Relaxed crystal structures

CaCr4C4 (I4/m), relaxed in revTPSS:
{"group": "I4/m", "cell": {"a": 7.627, "c": 3.285}, "sites": [["Ca", "2a", 0, 0, 0], ["Cr", "8h", 0.1743, 0.3662, 0], ["C", "8h", 0.2505, 0.6005, 0]]}
